Relaxed structures from a DFT study of interstitial Ta at the Lomer edge dislocation in Si (Fd-3m)

They can include metastable forms and reference structures, such as a clean host or a free molecule. Learned potentials proposed many of the starting structures, and made any amorphous part.

The defect in the dipole's cell (Si560Ta, net moment 1 μB), relaxed in r2SCAN:
561
Lattice="19.118 -19.3038 -1.9265 19.1181 19.3038 1.9234 0 0 15.3992" pbc="T T T"
Si 19.256 -17.201 0.03
Si 17.44 -15.803 0.016
Si 21.258 -15.833 0.011
Si 15.892 -11.68 0
Si 19.645 -11.714 0.013
Si 23.474 -11.726 0.003
Si 12.127 -11.562 0
Si 25.448 -10.37 0.002
Si 14.048 -10.294 0
Si 17.781 -10.317 0.001
Si 21.562 -10.329 0.006
Si 8.271 -6.477 0
Si 12.11 -6.476 0
Si 15.816 -6.312 0
Si 19.513 -6.195 0
Si 23.369 -6.172 0.003
Si 27.288 -6.087 0.021
Si 31.233 -6.041 0.003
Si 10.19 -5.241 0
Si 6.489 -5.026 0
Si 13.89 -5.024 0
Si 17.564 -4.814 -0.001
Si 21.372 -4.807 0
Si 25.25 -4.75 0.003
Si 33.263 -4.703 -0.034
Si 29.216 -4.642 0.027
Si 9.011 -1.247 0
Si 11.39 -1.247 0
Si 5.44 -0.762 0.002
Si 14.972 -0.762 -0.001
Si 1.589 -0.697 0.003
Si 18.838 -0.706 0
Si 22.705 -0.667 0
Si 26.641 -0.551 0.001
Si 36.101 -0.562 0.034
Si 18.863 -18.582 1.924
Si 17.598 -14.462 1.94
Si 21.415 -14.476 1.935
Si 19.549 -13.089 1.931
Si 23.41 -13.125 1.929
Si 15.824 -12.995 1.923
Si 10.192 -9.018 1.925
Si 14.044 -9.012 1.926
Si 17.774 -8.983 1.926
Si 21.547 -8.945 1.929
Si 25.43 -8.949 1.934
Si 29.298 -8.934 1.929
Si 8.261 -7.752 1.925
Si 12.121 -7.75 1.925
Si 15.886 -7.622 1.926
Si 19.617 -7.56 1.926
Si 23.46 -7.567 1.929
Si 27.345 -7.513 1.941
Si 10.193 -3.994 1.924
Si 6.585 -3.724 1.925
Si 13.803 -3.723 1.925
Si 17.38 -3.457 1.923
Si 21.202 -3.435 1.924
Si 25.143 -3.345 1.924
Si 33.45 -3.336 1.904
Si 29.27 -3.147 1.929
Si 8.506 -2.478 1.924
Si 11.882 -2.48 1.926
Si 4.994 -2.096 1.924
Si 15.396 -2.096 1.924
Si 19.188 -2.05 1.924
Si 23.042 -2.02 1.924
Si 31.514 -1.953 1.893
Si 35.573 -1.984 1.899
Si 27.039 -1.904 1.924
Si 7.954 1.899 1.927
Si 12.451 1.898 1.925
Si 3.962 2.031 1.929
Si 16.448 2.025 1.924
Si 20.304 2.058 1.924
Si 24.1 2.098 1.924
Si 31.021 2.415 1.899
Si 27.626 2.463 1.913
Si 10.202 3.115 1.926
Si 6.062 3.349 1.927
Si 14.344 3.347 1.925
Si 18.288 3.442 1.924
Si 22.115 3.463 1.924
Si 25.706 3.714 1.921
Si 32.91 3.72 1.914
Si 29.339 3.952 1.907
Si 8.258 7.484 1.926
Si 12.13 7.488 1.925
Si 16.033 7.578 1.924
Si 19.875 7.569 1.923
Si 23.613 7.621 1.922
Si 27.387 7.731 1.919
Si 10.19 8.927 1.926
Si 14.052 8.943 1.923
Si 17.95 8.966 1.922
Si 21.723 8.986 1.922
Si 25.463 8.999 1.921
Si 29.312 9.005 1.922
Si 23.68 12.99 1.924
Si 19.97 13.114 1.926
Si 16.059 13.174 1.907
Si 18.093 14.493 1.94
Si 21.93 14.491 1.923
Si 34.565 2.16 1.986
Si 19.208 -17.242 3.848
Si 21.227 -15.86 3.847
Si 17.396 -15.84 3.848
Si 15.888 -11.683 3.849
Si 19.635 -11.722 3.849
Si 12.122 -11.566 3.849
Si 14.043 -10.298 3.849
Si 17.777 -10.319 3.849
Si 21.556 -10.335 3.85
Si 8.272 -6.477 3.849
Si 12.111 -6.474 3.849
Si 15.82 -6.309 3.849
Si 19.521 -6.192 3.849
Si 23.389 -6.161 3.849
Si 31.267 -6.032 3.844
Si 10.191 -5.24 3.849
Si 6.49 -5.026 3.849
Si 13.893 -5.024 3.849
Si 17.571 -4.813 3.848
Si 21.385 -4.805 3.848
Si 25.279 -4.74 3.849
Si 33.335 -4.729 3.838
Si 9.004 -1.246 3.849
Si 11.385 -1.245 3.849
Si 14.973 -0.763 3.849
Si 18.843 -0.707 3.849
Si 22.714 -0.666 3.849
Si 35.912 -0.66 3.843
Si 26.657 -0.55 3.848
Si 31.941 -0.571 3.816
Si 7.552 0.547 3.849
Si 12.84 0.546 3.849
Si 3.614 0.673 3.85
Si 16.78 0.672 3.849
Si 20.652 0.714 3.848
Si 24.524 0.764 3.849
Si 34.091 0.752 3.848
Si 28.119 1.236 3.844
Si 30.502 1.229 3.847
Si 14.219 4.745 3.849
Si 18.109 4.813 3.849
Si 21.925 4.819 3.848
Si 25.609 5.016 3.846
Si 33.014 5.016 3.846
Si 29.324 5.208 3.835
Si 12.158 6.041 3.85
Si 16.109 6.175 3.849
Si 19.973 6.202 3.848
Si 23.682 6.308 3.847
Si 27.404 6.451 3.842
Si 31.231 6.464 3.846
Si 21.721 10.321 3.848
Si 25.46 10.282 3.848
Si 14.046 10.38 3.847
Si 17.941 10.365 3.842
Si 19.876 11.745 3.849
Si 23.616 11.674 3.848
Si 12.108 11.818 3.85
Si 16.018 11.759 3.835
Si 22.122 15.847 3.848
Si 18.287 15.889 3.845
Si 20.317 17.262 3.846
Si 23.472 -11.727 3.851
Si 25.445 -10.375 3.854
Si 27.332 -6.049 3.853
Si 29.289 -4.591 3.853
Si 5.418 -0.764 3.85
Si 1.55 -0.703 3.85
Si 10.199 4.576 3.85
Si 6.179 4.745 3.852
Si 8.238 6.038 3.851
Si 18.863 -18.582 5.772
Si 17.597 -14.463 5.757
Si 21.412 -14.479 5.761
Si 19.547 -13.091 5.765
Si 23.406 -13.131 5.767
Si 15.823 -12.996 5.775
Si 10.192 -9.018 5.774
Si 14.046 -9.011 5.772
Si 17.777 -8.982 5.772
Si 21.552 -8.942 5.769
Si 25.442 -8.938 5.772
Si 29.31 -8.924 5.772
Si 8.261 -7.752 5.774
Si 12.121 -7.75 5.773
Si 15.888 -7.622 5.773
Si 19.621 -7.559 5.772
Si 23.468 -7.563 5.77
Si 27.363 -7.494 5.772
Si 10.193 -3.994 5.774
Si 6.584 -3.724 5.774
Si 13.802 -3.722 5.774
Si 17.383 -3.457 5.773
Si 21.207 -3.434 5.773
Si 25.154 -3.342 5.773
Si 33.46 -3.344 5.772
Si 29.3 -3.123 5.773
Si 8.505 -2.479 5.774
Si 11.881 -2.478 5.774
Si 4.99 -2.098 5.774
Si 15.397 -2.096 5.773
Si 19.192 -2.05 5.773
Si 23.049 -2.02 5.773
Si 35.568 -2.016 5.772
Si 27.051 -1.899 5.773
Si 31.563 -1.904 5.772
Si 7.946 1.896 5.774
Si 12.45 1.897 5.774
Si 3.947 2.025 5.774
Si 16.448 2.025 5.774
Si 20.304 2.058 5.773
Si 24.1 2.098 5.773
Si 34.522 2.097 5.771
Si 27.624 2.468 5.772
Si 31.005 2.459 5.773
Si 10.198 3.113 5.774
Si 6.052 3.345 5.774
Si 14.344 3.346 5.774
Si 18.288 3.442 5.774
Si 22.114 3.463 5.774
Si 25.703 3.716 5.773
Si 32.92 3.714 5.772
Si 29.318 3.977 5.772
Si 8.258 7.483 5.777
Si 12.131 7.488 5.775
Si 16.034 7.579 5.773
Si 19.873 7.572 5.771
Si 23.612 7.62 5.773
Si 27.39 7.723 5.773
Si 10.191 8.925 5.778
Si 14.055 8.944 5.773
Si 17.949 8.971 5.769
Si 21.723 8.986 5.774
Si 25.466 8.994 5.773
Si 29.31 9.004 5.773
Si 23.682 12.99 5.772
Si 16.104 13.145 5.771
Si 19.972 13.118 5.771
Si 18.106 14.509 5.769
Si 21.93 14.488 5.772
Si 19.255 -17.203 7.667
Si 17.439 -15.805 7.681
Si 21.257 -15.835 7.686
Si 15.892 -11.68 7.697
Si 19.644 -11.715 7.682
Si 23.471 -11.73 7.689
Si 12.127 -11.562 7.698
Si 25.444 -10.378 7.689
Si 14.047 -10.295 7.697
Si 17.781 -10.318 7.696
Si 21.561 -10.331 7.688
Si 8.272 -6.477 7.699
Si 12.112 -6.475 7.698
Si 15.821 -6.31 7.698
Si 19.522 -6.193 7.697
Si 23.387 -6.165 7.696
Si 27.331 -6.05 7.692
Si 31.267 -6.033 7.701
Si 10.191 -5.24 7.699
Si 6.49 -5.026 7.699
Si 13.893 -5.024 7.698
Si 17.571 -4.814 7.697
Si 21.385 -4.805 7.697
Si 25.277 -4.742 7.696
Si 33.335 -4.729 7.706
Si 29.289 -4.592 7.692
Si 9.004 -1.246 7.698
Si 11.385 -1.245 7.699
Si 5.418 -0.764 7.699
Si 14.973 -0.763 7.698
Si 1.55 -0.704 7.699
Si 18.843 -0.707 7.698
Si 22.714 -0.667 7.697
Si 35.912 -0.66 7.7
Si 26.657 -0.55 7.698
Si 31.941 -0.571 7.728
Si 7.552 0.547 7.699
Si 12.841 0.546 7.698
Si 3.614 0.673 7.699
Si 16.78 0.672 7.698
Si 20.652 0.714 7.698
Si 24.524 0.764 7.698
Si 34.09 0.752 7.695
Si 28.119 1.236 7.701
Si 30.502 1.229 7.699
Si 10.2 4.574 7.698
Si 6.178 4.743 7.697
Si 14.22 4.745 7.699
Si 18.109 4.814 7.698
Si 21.923 4.821 7.698
Si 25.609 5.015 7.699
Si 33.014 5.016 7.698
Si 29.323 5.207 7.71
Si 8.237 6.034 7.697
Si 12.159 6.04 7.698
Si 16.109 6.176 7.699
Si 19.971 6.205 7.698
Si 23.682 6.307 7.698
Si 27.403 6.45 7.704
Si 31.23 6.464 7.698
Si 21.72 10.325 7.698
Si 25.46 10.283 7.697
Si 14.055 10.377 7.699
Si 17.951 10.357 7.699
Si 16.034 11.744 7.699
Si 23.617 11.675 7.697
Si 12.129 11.828 7.699
Si 19.875 11.751 7.698
Si 22.12 15.845 7.698
Si 18.291 15.874 7.698
Si 20.312 17.254 7.698
Si 18.97 -18.503 9.605
Si 21.426 -14.47 9.614
Si 17.633 -14.428 9.593
Si 19.573 -13.065 9.608
Si 23.418 -13.122 9.618
Si 15.833 -12.992 9.624
Si 10.193 -9.018 9.623
Si 14.046 -9.012 9.623
Si 17.777 -8.983 9.621
Si 21.545 -8.95 9.618
Si 25.428 -8.952 9.61
Si 29.297 -8.935 9.616
Si 8.261 -7.752 9.624
Si 12.122 -7.75 9.623
Si 15.887 -7.623 9.622
Si 19.618 -7.561 9.62
Si 23.458 -7.571 9.617
Si 27.344 -7.515 9.603
Si 10.193 -3.994 9.623
Si 6.585 -3.724 9.623
Si 13.803 -3.723 9.623
Si 17.38 -3.458 9.622
Si 21.201 -3.436 9.622
Si 25.142 -3.346 9.621
Si 33.45 -3.337 9.64
Si 29.269 -3.147 9.616
Si 8.506 -2.478 9.623
Si 11.882 -2.48 9.623
Si 4.994 -2.096 9.625
Si 15.396 -2.096 9.623
Si 19.188 -2.051 9.623
Si 23.041 -2.021 9.622
Si 35.572 -1.985 9.644
Si 27.038 -1.905 9.621
Si 7.954 1.898 9.622
Si 12.451 1.897 9.623
Si 3.961 2.03 9.62
Si 16.448 2.026 9.623
Si 20.303 2.058 9.622
Si 24.1 2.098 9.622
Si 34.564 2.159 9.559
Si 31.02 2.414 9.647
Si 27.626 2.463 9.632
Si 10.202 3.114 9.623
Si 6.061 3.348 9.622
Si 14.344 3.347 9.623
Si 18.288 3.442 9.623
Si 22.114 3.464 9.622
Si 25.705 3.714 9.625
Si 32.909 3.719 9.63
Si 29.339 3.952 9.638
Si 8.259 7.482 9.619
Si 12.132 7.487 9.623
Si 16.035 7.578 9.624
Si 19.873 7.572 9.626
Si 23.612 7.621 9.623
Si 27.387 7.731 9.626
Si 10.191 8.924 9.619
Si 14.055 8.943 9.625
Si 17.949 8.971 9.628
Si 21.723 8.986 9.622
Si 25.463 8.999 9.624
Si 29.312 9.005 9.622
Si 23.681 12.99 9.622
Si 16.104 13.146 9.627
Si 19.972 13.118 9.626
Si 18.106 14.509 9.628
Si 21.93 14.488 9.624
Si 31.514 -1.953 9.651
Si 19.304 -17.191 11.548
Si 21.292 -15.826 11.548
Si 17.559 -15.716 11.548
Si 15.896 -11.679 11.548
Si 19.641 -11.719 11.547
Si 23.474 -11.727 11.546
Si 12.127 -11.561 11.548
Si 25.447 -10.371 11.545
Si 14.049 -10.296 11.548
Si 17.783 -10.315 11.548
Si 21.559 -10.333 11.546
Si 8.271 -6.477 11.549
Si 12.11 -6.475 11.548
Si 15.817 -6.312 11.547
Si 19.513 -6.196 11.546
Si 23.369 -6.174 11.542
Si 27.287 -6.088 11.523
Si 31.232 -6.042 11.542
Si 10.19 -5.24 11.548
Si 6.489 -5.025 11.548
Si 13.891 -5.025 11.548
Si 17.565 -4.815 11.547
Si 21.372 -4.807 11.546
Si 25.25 -4.75 11.541
Si 29.216 -4.643 11.518
Si 9.011 -1.247 11.548
Si 11.39 -1.247 11.549
Si 5.439 -0.762 11.547
Si 14.972 -0.762 11.547
Si 1.589 -0.698 11.546
Si 18.838 -0.706 11.547
Si 22.705 -0.667 11.546
Si 26.641 -0.551 11.543
Si 36.1 -0.562 11.509
Si 7.566 0.55 11.548
Si 12.841 0.547 11.548
Si 3.643 0.68 11.549
Si 16.779 0.672 11.547
Si 20.648 0.714 11.547
Si 24.518 0.762 11.545
Si 10.202 4.575 11.548
Si 6.186 4.746 11.546
Si 14.22 4.745 11.549
Si 18.111 4.813 11.549
Si 21.927 4.819 11.549
Si 25.611 5.017 11.549
Si 8.242 6.039 11.546
Si 12.16 6.04 11.548
Si 16.11 6.175 11.549
Si 19.975 6.201 11.549
Si 23.683 6.308 11.548
Si 31.238 6.468 11.546
Si 21.721 10.321 11.548
Si 25.458 10.286 11.548
Si 19.876 11.745 11.548
Si 23.614 11.677 11.547
Si 12.107 11.817 11.548
Si 22.122 15.847 11.548
Si 20.317 17.261 11.55
Si 33.263 -4.703 11.579
Si 34.332 0.967 11.557
Si 28.125 1.225 11.554
Si 30.513 1.154 11.564
Si 33.022 5.02 11.555
Si 29.33 5.213 11.554
Si 27.406 6.451 11.551
Si 14.045 10.379 11.55
Si 17.94 10.366 11.556
Si 16.018 11.759 11.562
Si 18.287 15.889 11.552
Si 31.741 -0.801 11.7
Si 18.971 -18.501 13.492
Si 21.426 -14.469 13.481
Si 17.633 -14.428 13.502
Si 19.573 -13.064 13.487
Si 23.418 -13.12 13.476
Si 15.833 -12.991 13.473
Si 10.192 -9.017 13.474
Si 14.046 -9.012 13.473
Si 17.777 -8.983 13.474
Si 21.546 -8.948 13.474
Si 25.433 -8.944 13.473
Si 29.299 -8.93 13.472
Si 8.261 -7.751 13.474
Si 12.122 -7.75 13.473
Si 15.887 -7.623 13.474
Si 19.618 -7.56 13.473
Si 23.459 -7.567 13.473
Si 27.35 -7.501 13.472
Si 10.197 -3.996 13.474
Si 6.597 -3.726 13.474
Si 13.801 -3.725 13.473
Si 17.369 -3.46 13.473
Si 21.17 -3.441 13.472
Si 25.057 -3.364 13.472
Si 28.963 -3.288 13.472
Si 33.135 -3.265 13.472
Si 8.514 -2.478 13.473
Si 11.883 -2.48 13.474
Si 31.067 -2.164 13.472
Si 5.015 -2.091 13.474
Si 15.39 -2.096 13.473
Si 19.171 -2.051 13.473
Si 22.996 -2.025 13.472
Si 26.912 -1.922 13.472
Si 35.933 -1.847 13.471
Ta 33.814 -0.606 13.472
Si 7.964 1.899 13.474
Si 12.454 1.897 13.473
Si 3.986 2.032 13.474
Si 16.45 2.025 13.473
Si 20.308 2.058 13.473
Si 24.11 2.097 13.473
Si 34.738 2.281 13.471
Si 31.047 2.403 13.473
Si 27.645 2.473 13.472
Si 10.207 3.115 13.474
Si 14.346 3.347 13.474
Si 6.076 3.351 13.474
Si 18.291 3.442 13.473
Si 22.122 3.461 13.473
Si 25.716 3.715 13.472
Si 32.947 3.703 13.472
Si 29.37 3.953 13.472
Si 8.258 7.483 13.473
Si 12.13 7.488 13.473
Si 16.033 7.578 13.474
Si 19.874 7.569 13.474
Si 23.612 7.622 13.473
Si 27.387 7.732 13.472
Si 10.189 8.927 13.472
Si 14.052 8.943 13.474
Si 17.95 8.966 13.475
Si 21.723 8.986 13.473
Si 25.462 9 13.473
Si 29.312 9.006 13.472
Si 23.679 12.992 13.472
Si 19.97 13.114 13.471
Si 16.059 13.174 13.491
Si 18.093 14.493 13.457
Si 21.929 14.492 13.474
Si 31.742 -0.801 15.243
Si 12.841 0.547 15.399
Si 7.567 0.55 15.4
Si 3.643 0.68 15.4
Si 16.779 0.672 15.398
Si 20.648 0.714 15.398
Si 24.518 0.762 15.4
Si 34.333 0.969 15.386
Si 28.126 1.225 15.389
Si 30.513 1.154 15.381
Si 10.202 4.576 15.399
Si 6.186 4.747 15.401
Si 14.22 4.745 15.399
Si 18.11 4.813 15.398
Si 21.928 4.818 15.397
Si 25.612 5.017 15.396
Si 33.022 5.02 15.389
Si 29.331 5.213 15.39
Si 8.241 6.039 15.4
Si 12.159 6.041 15.399
Si 16.109 6.174 15.399
Si 19.975 6.2 15.398
Si 23.684 6.307 15.397
Si 27.407 6.451 15.394
Si 31.238 6.468 15.397
Si 21.719 10.324 15.398
Si 25.457 10.287 15.397
Si 14.044 10.379 15.398
Si 17.943 10.361 15.398
Si 16.022 11.749 15.398
Si 19.872 11.747 15.398
Si 23.613 11.678 15.397
Si 12.109 11.823 15.399
Si 18.389 15.811 15.398
Si 22.153 15.849 15.398
Si 20.353 17.261 15.398
